Orthorhombic Li5AgH4At2 from first principles

This crystal was built from Na3H2At (Immm; itself a constructed crystal) by replacing 83.3% of the Na by Li in an ordered pattern, then replacing Na by Ag.

We optimised the atoms and lattice with plane-wave r2SCAN in our DFT code, keeping the symmetry. For comparison we relaxed it with the hybrid HSE06 (VASP) and PBEsol (our DFT code).

Computing times, on virtual CPUs of a shared AMD EPYC server
Method | k-points | One run
r2SCAN (our DFT code) | 5×5×5 | 95 s on 1 CPU
PBEsol (our DFT code) | 5×5×5 | 62 s on 1 CPU
r2SCAN+D3(BJ)-ATM (our DFT code) | 5×5×5 | 46 s on 1 CPU
DSH (VASP) | 3×3×3 | not given
HSE06 (VASP) | 3×3×3 | not given
One run is the wall time to compute the 12-atom cell from scratch, at fixed geometry with those k-points, plus any analysis of its bands, orbitals and charges, which differs between methods. One run of DSH (VASP) leaves out the run for its permittivity. Semilocal runs correct the energies, forces and stresses of HSE06 (VASP) for a coarse k-mesh, and a single run's time leaves them out.

Spin-orbit coupling splits the 6p bands of At by 2 eV or more, so the gaps, masses and densities of states of a method without it are rough. The HSE06 k-mesh is coarse, which can put its gap about 0.05 eV off.

Band gap (eV): r2SCAN gives 2.13, HSE06 gives 2.72, PBEsol gives 1.52
Formation energy (eV/atom): r2SCAN gives −0.536, HSE06 gives −0.557, PBEsol gives −0.479
Volume per atom (Å³): r2SCAN gives 16.13, HSE06 gives 15.72, PBEsol gives 15.18
Harmonic-mean electron mass (m_e): r2SCAN gives 0.670, HSE06 gives 0.644, PBEsol gives 0.637

In r2SCAN the gap is direct; the valence edge is mainly H s and Ag d. The hybrid DSH in the program VASP disagrees on the band gap, giving 3.49 eV. OFR2 in the program VASP has no result, as its relaxation didn't settle in 14 steps.

At 0 K, r2SCAN finds it unstable, with imaginary vibration at the zone centre (down to 198i cm⁻¹).

The crystal is orthorhombic (C222). Its primitive cell in extended XYZ format, in Å:
12
Lattice="-4.0497 4.0497 0 4.0563 4.0563 0 2.0248 -2.0248 -5.8919" pbc="T T T"
H 2.093 2.047 -3.529
H 1.967 6.062 -3.529
H 4.037 3.992 -2.362
H 0.022 4.118 -2.362
Li 3.992 3.992 0
Li 0.067 4.117 0
Li 2.03 4.055 -2.946
Li 2.027 0.002 -2.946
Li 0.002 2.027 -2.946
Ag 4.055 2.03 -2.946
At 1.976 1.976 0
At -1.972 2.077 0